Relaxed structures: amorphous Sn42In27Al25Ga6 oxide

A learned potential made each cell by melting and quenching, and DFT then relaxed it at 0 K.

A cell of the glass, with its volume free (Al10Ga2In10O65Sn16), relaxed in r2SCAN+rVV10:
103
Lattice="10.7654 0 0 0 10.7654 0 0 0 10.7654" pbc="T T T"
O 6.332 5.429 0.033
O 4.701 8.156 0.003
O 9.769 8.521 0.163
In 1.63 2.327 0.549
In 3.662 9.836 0.53
Al 8.694 10.036 0.455
O 7.623 0.742 0.557
O 8.693 3.708 0.581
Sn 0.891 7.764 0.727
O 0.991 4.448 0.806
Sn 4.674 6.388 0.816
Al 8.643 7.214 1.119
O 3.126 0.884 1.458
O 7.517 8.505 1.459
O 6.011 2.342 1.6
Sn 7.027 4.214 1.636
O 2.536 6.673 1.562
O 10.279 6.627 1.731
Ga 4.262 3.017 2.015
O 5.034 4.739 2.047
O 0.342 1.561 2.137
O 7.954 5.909 2.283
O 9.16 10.356 2.304
O 2.517 3.427 2.438
Al 1.82 5.065 2.353
O 1.198 8.8 2.488
In 7.577 1.066 2.662
O 5.085 7.249 2.788
O 3.813 9.55 2.766
Sn 0.236 10.488 2.996
Al 3.464 0.467 3.163
O 7.828 3.073 3.155
Sn 6.727 8.31 3.306
Sn 3.16 7.777 3.437
O 0.447 4.651 3.459
Sn 9.628 5.935 3.546
O 6.457 10.307 3.522
O 4.38 1.912 3.574
In 0.816 2.637 3.909
O 2.587 5.928 3.928
O 1.893 0.579 4.033
O 8.582 7.73 4.014
O 9.785 1.984 4.864
Al 8.23 2.97 4.865
O 9.037 4.62 4.855
O 0.09 6.868 4.908
O 10.746 9.889 5.001
O 5.013 4.148 5.135
O 7.244 1.419 5.286
O 2.854 8.508 5.295
O 6.009 8.49 5.285
Sn 4.068 2.517 5.498
O 4.186 0.403 5.558
O 2.12 3.123 5.593
Sn 6.212 10.475 5.601
In 1.508 5.384 5.653
Sn 9.666 8.299 5.666
In 2.094 10.43 5.931
O 7.244 6.191 6.087
O 8.239 9.619 6.175
O 7.401 3.71 6.338
Al 5.903 5.007 6.332
In 9.501 0.532 6.397
O 4.773 6.502 6.553
Sn 8.937 5.126 6.806
Al 6.263 7.501 6.833
O 0.099 4.444 6.918
O 0.749 0.821 7.127
Sn 3.464 7.921 7.142
O 9.593 7.029 7.264
O 2.115 6.507 7.45
O 4.629 2.534 7.477
O 6.335 0.131 7.567
In 6.804 2.154 7.559
O 5.196 8.677 7.822
O 2.387 9.513 7.79
O 8.858 1.757 7.896
In 0.99 2.744 7.858
O 10.273 9.352 8.003
O 5.894 4.846 8.189
O 7.174 7.224 8.412
O 2.446 4.052 8.504
O 8.612 4.654 8.714
Sn 8.966 8.107 8.92
Al 6.062 9.775 8.939
Al 2.128 5.711 9.033
Sn 4.399 3.826 9.067
Sn 0.864 10.427 9.061
Al 7.178 5.628 9.258
O 1.903 1.297 9.501
O 6.645 2.638 9.565
O 10.7 3.084 9.663
O 7.701 9.509 9.651
O 3.671 5.654 9.932
O 0.705 6.421 9.858
In 8.867 1.995 9.976
O 5.103 10.736 10.072
O 10.056 0.243 10.328
O 8.672 6.431 10.293
Sn 10.111 4.846 10.416
O 1.794 9.211 10.472
Ga 5.793 1.521 10.718
O 4.086 2.797 10.729

A cell of the glass, with its volume free (Al9Ga3In10O63Sn15), relaxed in r2SCAN+rVV10:
100
Lattice="10.72 0 0 0 10.72 0 0 0 10.72" pbc="T T T"
Al 6.582 10.069 0.004
Al 1.939 2.733 0.151
O 0.295 5 0.302
O 6.366 8.239 0.391
Sn 2.269 9.562 0.352
O 8.891 3.581 0.596
Sn 8.734 5.663 0.746
O 9.587 7.514 0.696
O 8.248 10.128 0.816
O 5.273 10.369 1.177
In 5.099 4.876 1.333
O 0.402 9.475 1.38
O 6.961 5.717 1.471
O 3.192 8.209 1.474
Sn 4.43 1.382 1.642
O 2.637 0.311 1.669
O 1.085 2.81 1.697
O 6.404 2.358 1.814
O 1.572 6.28 2.027
In 5.192 8.398 2.05
Al 0.741 4.579 2.17
Sn 10.708 7.648 2.346
O 3.968 3.251 2.435
O 9.867 5.584 2.592
Al 8.563 10.221 2.575
In 0.952 0.72 2.739
O 9.574 0.928 2.89
O 4.708 6.188 3.005
O 9.341 8.775 3.324
O 7.111 9.957 3.592
O 5.094 1.002 3.651
O 1.724 4.426 3.718
In 2.913 7.114 3.659
O 1.24 8.313 3.735
Sn 6.22 2.669 3.857
O 6.932 4.493 3.98
O 4.483 8.668 3.968
Al 2.944 3.142 4.093
O 7.423 6.955 4.054
O 2.362 1.437 4.205
Al 5.988 5.977 4.212
In 8.853 5.374 4.511
Ga 7.865 8.581 4.692
In 9.827 1.715 4.827
O 0.477 0.005 4.945
O 4.596 3.356 4.878
O 10.159 3.765 4.944
Sn 5.362 10.181 4.933
O 7.718 2.03 5.04
O 10.556 6.529 5.333
Sn 0.327 8.656 5.49
O 2.619 6.26 5.642
Al 2.264 0.301 5.677
Sn 1.036 4.85 5.738
O 5.419 6.069 5.881
O 2.311 9.161 5.947
O 2.353 3.355 5.966
O 9.106 8.93 6.033
O 6.494 8.954 6.016
O 4.069 0.283 6.224
O 8.26 5.618 6.534
Ga 4.155 3.382 6.655
Al 3.921 6.31 6.816
O 9.691 1.767 6.899
Sn 7.714 2.329 7.105
O 6.289 3.692 7.062
Al 6.624 5.432 7.094
O 6.683 0.668 7.17
O 1.651 0.376 7.395
O 0.471 8.153 7.468
In 7.772 9.593 7.633
O 0.262 4.955 7.734
In 9.61 6.696 7.733
O 3.973 4.867 7.82
O 3.84 7.65 7.962
Sn 2.225 8.956 8.016
O 4.095 2.296 8.117
In 4.877 0.444 8.355
Sn 0.058 0.922 8.383
O 6.475 6.469 8.429
O 8.435 2.886 8.902
O 8.765 8.232 8.913
O 9.078 0.064 8.955
O 6.073 9.456 9.001
Ga 4.13 3.651 9.368
Sn 10.143 4.037 9.407
O 8.903 5.58 9.445
O 3.422 9.915 9.374
Sn 5.339 7.567 9.477
O 0.663 2.443 9.566
O 1.619 7.983 9.846
O 0.733 10.331 9.794
O 6.436 1.019 10.004
O 5.718 3.878 10.281
O 2.661 4.259 10.321
Sn 9.736 9.288 10.325
O 3.531 1.96 10.64
Sn 7.27 2.669 10.649
O 4.31 6.295 10.632
In 2.202 6.241 10.707

A cell of the glass, with its volume free (Al9Ga2In11O65Sn16), relaxed in r2SCAN+rVV10:
103
Lattice="10.8022 0 0 0 10.8022 0 0 0 10.8022" pbc="T T T"
Sn 5.648 0.286 0.087
Sn 0.575 3.738 0.157
O 7.662 6.493 0.357
O 9.736 2.631 0.507
O 2.462 6.997 0.709
O 1.771 9.698 0.656
O 10.255 0.263 0.833
In 4.302 8.144 0.924
O 7.172 1.14 0.957
Sn 7.85 3.119 1.087
O 5.833 3.602 1.214
O 10.009 7.529 1.351
O 6.181 9.387 1.368
In 2.291 0.73 1.525
Sn 7.841 8.134 1.534
O 4.359 1.119 1.641
O 1.209 2.507 1.634
O 4.829 6.13 1.691
Sn 0.085 9.295 1.813
Sn 2.856 5.481 1.938
O 8.715 4.575 2.036
Al 10.369 1.757 2.102
Al 4.784 2.78 2.35
Ga 7.922 0.244 2.461
O 3.682 9.264 2.611
O 8.939 9.509 2.594
O 8.684 1.84 2.746
O 3.345 3.696 2.847
O 1.071 5.029 2.778
O 0.642 0.227 2.951
O 7.349 6.962 3.115
Al 8.101 5.345 3.416
O 1.056 8.274 3.397
In 4.953 10.718 3.491
O 5.521 1.968 3.697
O 10.762 2.669 3.728
Al 1.565 3.491 3.757
In 5.417 6.227 3.762
O 3.239 6.361 3.849
O 6.899 10.383 3.871
O 6.624 4.555 4.03
In 0.335 6.507 4.312
Sn 2.953 8.476 4.327
O 2.18 1.971 4.699
O 9.261 5.605 4.709
Sn 0.263 1.017 4.819
O 5.023 7.991 4.826
O 3.666 10.281 5.041
O 9.326 0.132 5.291
Al 7.792 10.103 5.32
In 5.998 3.044 5.355
O 1.341 4.57 5.394
O 4.456 4.546 5.892
O 2.06 7.541 5.871
O 1.244 10.499 6.005
O 10.312 7.505 6.128
O 7.611 8.563 6.095
Sn 2.882 5.748 6.19
Sn 2.906 0.94 6.282
Al 5.968 7.829 6.289
O 4.809 1.675 6.404
O 6.746 6.201 6.411
O 7.23 0.569 6.517
O 10.458 2.037 6.522
Sn 8.776 6.337 6.575
Al 9.001 0.941 6.98
O 6.836 3.651 7.218
Sn 0.598 3.658 7.329
O 4.452 6.73 7.276
In 0.273 9.05 7.336
Ga 5.527 5.046 7.392
O 2.48 2.628 7.514
O 9.483 4.58 7.53
O 5.635 8.947 7.68
Sn 5.606 0.504 7.796
O 1.841 5.271 7.897
O 9.315 10.213 7.879
O 3.615 10.742 7.892
Al 8.177 3.571 8.391
O 8.698 1.909 8.455
O 8.306 6.953 8.452
In 7.747 8.998 8.547
Al 4.45 7.959 8.594
O 0.815 10.636 8.685
O 2.741 8.291 8.796
O 4.729 4.511 9.023
O 0.112 7.809 9.084
O 0.443 2.853 9.183
Sn 3.437 2.931 9.32
O 6.779 10.681 9.273
O 5.106 1.745 9.444
Sn 2.48 10.212 9.547
In 1.727 6.578 9.583
In 10.105 0.899 9.677
O 7.603 4.014 9.997
O 5.151 7.199 9.986
Sn 9.435 6.986 10.201
O 2.57 1.351 10.291
O 10.798 5.491 10.332
O 4.279 9.76 10.335
O 8.543 8.862 10.485
O 2.563 4.291 10.725
In 5.959 5.351 10.662

A cell of the glass, with its volume free (Al10Ga2In10O65Sn16), relaxed in r2SCAN+rVV10:
103
Lattice="10.8466 0 0 0 10.8466 0 0 0 10.8466" pbc="T T T"
O 7.783 4.253 0.147
Al 6.543 5.477 0.053
O 10.435 6.468 0.162
O 4.607 0.287 0.308
Sn 8.472 2.296 0.295
O 2.92 2.243 0.398
Al 1.647 8.485 0.445
Sn 5.624 9.376 0.536
O 1.881 10.232 0.636
O 4.875 5.501 0.65
Sn 4.904 2.224 0.896
O 7.754 6.626 0.854
O 0.382 1.719 1.127
Sn 9.323 5.162 1.223
Sn 10.661 10.621 1.331
O 6.869 1.837 1.507
O 0.503 4.346 1.605
O 9.465 8.937 1.81
O 5.018 7.917 1.88
O 8.931 3.375 2.139
O 1.746 7.761 2.122
Al 4.783 6.117 2.33
O 6.473 10.053 2.333
O 9.353 0.78 2.613
O 4.778 2.87 2.756
In 10.731 2.602 2.888
O 6.317 5.24 2.887
O 3.252 5.335 2.85
O 9.829 6.188 2.882
In 1.17 5.814 2.999
In 6.966 3.255 3.172
O 0.846 10.304 3.154
Ga 9.464 7.99 3.395
Sn 7.772 0.132 3.618
Al 3.495 3.715 3.59
O 1.891 3.065 3.714
Sn 5.648 8.741 3.676
O 7.609 7.784 3.76
Sn 1.987 8.737 3.911
O 3.871 9.659 3.934
O 5.094 6.908 4.313
O 0.134 7.902 4.506
O 7.411 1.794 4.603
Sn 7.122 6.054 4.635
O 8.054 4.323 4.772
O 9.153 9.902 4.755
O 10.604 2.205 4.901
In 0.115 0.132 5.017
O 0.655 5.046 4.966
O 6.512 10.002 5.001
O 3.966 4.2 5.213
Al 1.076 3.369 5.257
O 3.811 1.48 5.392
O 2.573 7.258 5.374
Al 3.724 10.637 5.475
O 1.988 9.969 5.565
Sn 4.112 6.01 6.135
O 8.588 6.994 6.146
In 10.676 6.526 6.152
In 7.847 2.995 6.39
O 6.138 5.757 6.367
In 8.007 9.187 6.367
O 1.734 2.821 6.769
Sn 3.884 2.792 6.865
O 4.306 9.747 6.865
O 0.211 0.315 7.053
O 5.949 2.575 7.127
In 2.55 8.608 7.233
O 9.777 2.664 7.471
O 6.574 8.266 7.501
Al 0.514 1.897 7.666
O 3.799 4.617 7.71
O 0.619 7.782 7.746
O 3.875 7.143 7.795
O 8.058 4.553 7.901
O 10.766 5.216 7.914
Sn 7.378 6.444 7.9
O 8.855 9.996 8.117
Al 5.355 9.312 8.216
O 3.914 1.484 8.511
Al 9.582 4.042 8.516
In 0.004 9.764 8.554
O 6.268 10.775 8.642
Ga 5.841 1.808 8.816
O 2.083 9.944 8.796
O 8.915 7.189 9.001
O 1.135 1.726 9.32
O 6.08 6.083 9.344
Sn 0.705 6.346 9.34
O 7.707 1.748 9.372
Al 7.926 10.781 9.398
In 3.934 5.796 9.517
O 4.697 8.775 9.775
O 1.932 4.785 9.872
Sn 2.799 0.554 9.967
O 5.454 3.128 10.115
O 2.256 7.331 10.14
O 10.037 3.587 10.189
O 10.796 8.95 10.518
O 7.471 9.393 10.548
O 9.305 0.426 10.693
Sn 1.175 3.187 10.803
Sn 8.936 8.007 10.834

A cell of the glass, with its volume free (Al9Ga2In9O62Sn16), relaxed in r2SCAN+rVV10:
98
Lattice="10.6528 0 0 0 10.6528 0 0 0 10.6528" pbc="T T T"
O 10.07 2.179 0.039
Sn 2.196 4.39 0.125
Sn 1.189 0.972 0.177
In 9.984 6.267 0.284
Sn 4.093 7.074 0.43
In 7.417 8.532 0.511
O 0.501 9.738 0.551
O 3.893 3.546 0.894
O 7.024 3.705 0.894
O 3.006 0.617 1.097
O 7.948 6.416 1.261
O 5.347 5.851 1.422
Sn 4.843 10.389 1.359
O 2.841 5.838 1.541
O 5.592 1.548 1.617
O 0.627 4.465 1.557
O 3.917 8.552 1.783
In 9.889 2.775 2.026
O 8.857 9.006 2.044
O 0.895 1.467 2.132
O 0.285 7.07 2.223
O 6.407 9.42 2.165
Al 4.301 4.612 2.294
O 8.369 1.276 2.512
Sn 0.109 9.06 2.454
Al 2.464 0.772 2.858
O 8.685 4.069 3.022
In 6.904 2.622 3.068
Sn 1.478 5.67 3.107
In 7.081 5.764 3.079
O 1.802 9.735 3.203
O 5.647 4.173 3.336
Sn 7.874 10.145 3.381
O 4.072 10.631 3.42
O 3.004 4.227 3.456
Al 3.292 8.783 3.464
O 2.778 7.031 3.954
O 9.952 10.266 4.023
O 2.015 1.71 4.346
O 5.659 6.777 4.42
O 6.706 0.71 4.649
O 0.837 4.637 4.731
O 8.36 6.235 4.673
Ga 0.325 0.985 4.786
O 7.736 8.786 4.908
In 9.313 4.412 5.032
O 9.743 2.266 5.187
O 0.506 8.217 5.246
O 3.622 8.911 5.242
O 7.31 3.314 5.293
Sn 2.601 3.456 5.27
In 4.836 0.071 5.633
Sn 3.998 6.764 5.619
Ga 6.977 7.012 5.816
Sn 7.992 1.592 6.05
Sn 9.411 8.726 6.007
O 3.922 4.792 6.139
O 4.031 2.094 6.277
O 0.972 0.332 6.383
Sn 1.855 9.094 6.494
O 9.002 10.614 6.667
In 5.752 3.81 6.949
O 5.385 7.436 6.885
O 7.019 5.404 7.003
O 1.713 2.997 7.1
O 9.802 4.794 7.097
O 2.508 7.27 7.166
O 8.432 7.465 7.168
O 3.351 10.237 7.367
O 6.002 10.167 7.389
O 6.665 1.964 7.466
Al 10.424 0.246 7.815
Al 8.515 5.807 7.791
O 0.161 9.046 7.799
Sn 2.882 1.474 7.984
O 9.635 2.018 8.09
Sn 0.196 3.583 8.284
In 5.079 8.658 8.477
Al 6.112 0.697 8.689
O 1.311 0.489 8.877
Al 2.244 7.078 8.919
O 4.553 1.532 9.164
O 5.693 4.184 9.22
O 9.471 10.489 9.343
O 8.557 5.317 9.473
O 0.608 4.964 9.586
O 3.197 5.755 9.643
O 3.381 8.302 9.622
Al 8.868 1.427 9.683
O 1.942 2.678 9.72
Al 10.416 8.933 9.661
O 0.823 7.469 9.829
O 7.171 1.483 9.891
O 5.956 7.257 10.02
O 9.011 7.973 10.058
O 5.777 9.948 10.149
Sn 6.816 5.397 10.482
Sn 5.543 2.696 10.617

A cell of the glass, with its volume free (Al9Ga3In10O63Sn15), relaxed in r2SCAN+rVV10:
100
Lattice="10.6306 0 0 0 10.6306 0 0 0 10.6306" pbc="T T T"
O 5.691 1.545 0.089
O 2.138 4.921 0.075
O 4.77 6.555 0.131
O 8.267 3.333 0.392
Al 3.869 5.035 0.612
O 2.68 0.776 0.66
O 7.915 8.62 0.899
In 5.943 7.887 1.133
O 4.857 9.67 1.096
O 10.412 1.344 1.175
Sn 1.883 2.706 1.278
O 10.044 6.426 1.329
In 1.511 6.69 1.287
O 1.87 8.815 1.316
O 3.753 3.402 1.394
O 7.489 6.179 1.527
In 5.547 2.537 1.951
O 0.279 3.827 1.975
Al 8.798 7.519 2.031
Sn 9.169 2.694 2.139
O 3.282 5.913 2.12
In 0.25 10.122 2.073
O 7.404 1.716 2.504
In 3.264 10.474 2.465
O 9.661 8.818 2.893
O 2.042 1.919 3.086
O 5.428 4.588 3.107
O 4.72 1.163 3.261
O 8.565 4.237 3.338
O 5.942 7.411 3.268
Sn 7.071 5.622 3.544
O 1.117 6.832 3.475
In 10.416 5.266 3.559
Al 3.858 5.4 3.661
O 9.603 1.474 3.818
O 8.697 6.848 3.843
O 3.727 8.995 3.847
O 1.465 10.197 3.804
O 7.541 9.681 4.067
Sn 5.611 9.027 4.42
Sn 7.562 1.068 4.456
Sn 0.871 1.698 4.647
O 3.292 4.075 4.725
Sn 1.983 8.224 4.65
Ga 9.087 8.552 4.701
In 4.395 2.252 5.003
O 6.498 2.735 4.982
O 0.351 3.776 4.978
O 3.384 6.576 5.02
O 5.749 0.234 5.471
O 0.136 8.602 5.541
O 6.825 5.593 5.629
O 2.596 1.584 5.865
O 0.094 0.658 6.237
O 5.481 8.354 6.26
O 8.144 0.791 6.414
O 8.06 8.561 6.439
Sn 3.114 5.134 6.498
Al 10.35 4.364 6.578
O 2.371 8.916 6.621
O 8.814 3.342 6.654
Sn 6.867 3.785 6.666
O 9.394 5.978 6.725
O 4.765 3.802 6.864
O 1.166 5.617 6.902
Al 0.685 9.706 6.953
Al 9.529 1.749 7.149
Sn 6.754 10.087 7.15
Sn 7.547 6.791 7.25
O 0.388 2.884 7.452
Sn 4.071 8.432 7.733
Sn 2.086 1.869 7.77
O 3.855 6.42 7.905
O 6.375 2.431 8.141
O 2.669 3.856 8.127
O 10.336 8.772 8.083
Sn 0.005 6.785 8.198
O 5.004 10.191 8.154
O 6.932 5.129 8.268
O 1.263 0.19 8.467
Al 4.729 3.1 8.568
O 6.122 7.643 8.558
O 3.748 1.667 8.832
O 9.35 1.449 8.893
O 7.44 10.306 9.031
Ga 5.355 5.979 9.083
O 8.725 6.97 9.137
O 10.398 4.949 9.152
Al 1.343 4.218 9.31
O 3.186 9.139 9.458
In 7.49 1.756 9.744
In 8.821 8.986 9.701
O 4.825 4.307 9.814
O 1.187 7.317 9.754
Ga 0.15 0.988 9.923
O 1.225 2.56 9.962
Sn 4.34 0.135 10.088
Al 1.585 8.975 10.164
O 10.622 9.811 10.514
In 8.802 5.326 10.574
